Relaxed structures: Zn0.25Cd0.75Se/Hg0.125Zn0.25Cd0.125Mg0.5Se on InP(001)

Each layer is strained to the substrate's lattice, and an alloy is one quasirandom cell.

Bulk Hg0.125Zn0.25Cd0.125Mg0.5Se, strained in its (001) plane (2 Cd, 2 Hg, 8 Mg, 16 Se and 4 Zn atoms), relaxed in r2SCAN+rVV10:
32
Lattice="8.3226 0 0 0 8.3226 0 0 0 11.9012" pbc="T T T"
Mg 0.001 4.215 0.736
Zn 4.156 4.191 0.742
Zn 4.141 8.293 0.72
Hg 8.308 8.265 0.741
Se 2.145 4.241 2.151
Se 6.175 4.178 2.175
Se 2.199 8.264 2.196
Se 6.095 8.309 2.214
Hg 2.119 2.101 3.74
Mg 6.187 2.082 3.686
Mg 2.137 6.243 3.739
Mg 6.2 6.241 3.703
Se 0.001 6.236 5.138
Se 8.24 2.082 5.251
Se 4.175 6.298 5.262
Se 4.23 2.023 5.362
Mg 0.009 4.205 6.699
Mg 4.162 4.201 6.722
Mg 0.006 8.274 6.685
Zn 4.162 8.288 6.72
Se 6.185 8.253 8.114
Se 6.242 4.219 8.161
Se 2.095 4.276 8.202
Se 2.151 8.208 8.152
Cd 2.138 2.065 9.653
Cd 6.187 2.059 9.662
Mg 6.189 6.244 9.69
Zn 2.15 6.254 9.677
Se 0.069 6.181 11
Se 0.003 2.141 11.174
Se 4.104 6.242 11.208
Se 4.158 2.081 11.345

A superlattice of the two layers (19 Cd, 4 Hg, 12 Mg, 48 Se and 13 Zn atoms), relaxed in r2SCAN:
96
Lattice="8.3226 0 0 0 8.3226 0 0 0 36.3022" pbc="T T T"
Cd 0.039 4.177 0.76
Cd 4.095 4.175 0.843
Zn 0.032 8.305 0.781
Cd 4.102 8.31 0.821
Se 6.35 8.293 2.2
Se 6.25 4.187 2.317
Se 1.954 8.31 2.377
Se 2.045 4.169 2.49
Cd 6.249 2.045 3.812
Zn 2.047 2.053 3.784
Zn 2.048 6.265 3.826
Cd 6.252 6.276 3.897
Se 4.032 2.065 5.246
Se 0.108 2.076 5.281
Se 0.127 6.241 5.348
Se 4.017 6.247 5.311
Cd 0.064 0.027 6.922
Cd 4.09 0.023 6.915
Cd 0.054 4.129 6.928
Cd 4.081 4.127 6.919
Se 6.242 0 8.44
Se 6.24 4.159 8.468
Se 2.075 0.111 8.612
Se 2.059 4.034 8.64
Zn 2.055 2.052 10.105
Cd 6.295 2.063 10.09
Cd 2.054 6.248 10.075
Cd 6.303 6.258 10.082
Se 4.056 2.068 11.504
Se 0.133 1.968 11.649
Se 4.169 6.245 11.615
Se 0.031 6.354 11.761
Cd 4.077 4.122 13.142
Zn 0.087 0.028 13.208
Cd 4.093 0.03 13.177
Cd 0.093 4.13 13.192
Se 6.349 0.047 14.547
Se 6.224 4.138 14.631
Se 2.003 0.007 14.81
Se 2.116 4.156 14.899
Cd 6.211 6.28 16.138
Zn 2.103 2.061 16.225
Cd 6.217 2.066 16.231
Zn 2.101 6.264 16.22
Se 0.109 2.14 17.638
Se 0.082 6.164 17.595
Se 4.074 6.268 17.715
Se 4.054 2.076 17.75
Zn 4.124 0.002 19.105
Zn 4.13 4.182 19.101
Mg 0.011 4.163 19.167
Hg 8.318 8.297 19.16
Se 6.155 4.156 20.547
Se 6.085 0.009 20.599
Se 2.152 4.245 20.565
Se 2.207 8.277 20.619
Mg 6.187 2.088 22.092
Mg 2.124 6.25 22.143
Mg 6.195 6.237 22.065
Hg 2.128 2.113 22.162
Se 8.306 6.243 23.532
Se 4.179 6.29 23.643
Se 8.236 2.092 23.652
Se 4.243 2.026 23.769
Mg 0.008 4.209 25.097
Mg 4.161 4.202 25.116
Mg 0.018 8.287 25.082
Zn 4.175 8.278 25.108
Se 2.163 8.21 26.547
Se 6.195 8.262 26.507
Se 6.239 4.232 26.553
Se 2.095 4.278 26.594
Cd 2.147 2.069 28.058
Cd 6.179 2.072 28.057
Zn 2.16 6.255 28.08
Mg 6.197 6.257 28.081
Se 0.069 6.173 29.386
Se -0.001 2.128 29.565
Se 4.121 6.24 29.612
Se 4.165 2.091 29.765
Mg 0.003 4.203 31.013
Hg 8.283 8.248 31.038
Zn 4.145 8.291 31.032
Zn 4.179 4.2 31.084
Se 2.123 4.258 32.444
Se 6.223 4.192 32.504
Se 2.183 8.244 32.482
Se 6.095 8.298 32.542
Hg 2.07 2.098 33.994
Mg 6.236 2.084 33.995
Mg 2.086 6.247 34.049
Mg 6.233 6.243 34.061
Se 4.144 6.23 35.511
Se 0.017 6.356 35.55
Se 8.264 1.967 35.6
Se 4.218 2.094 35.553
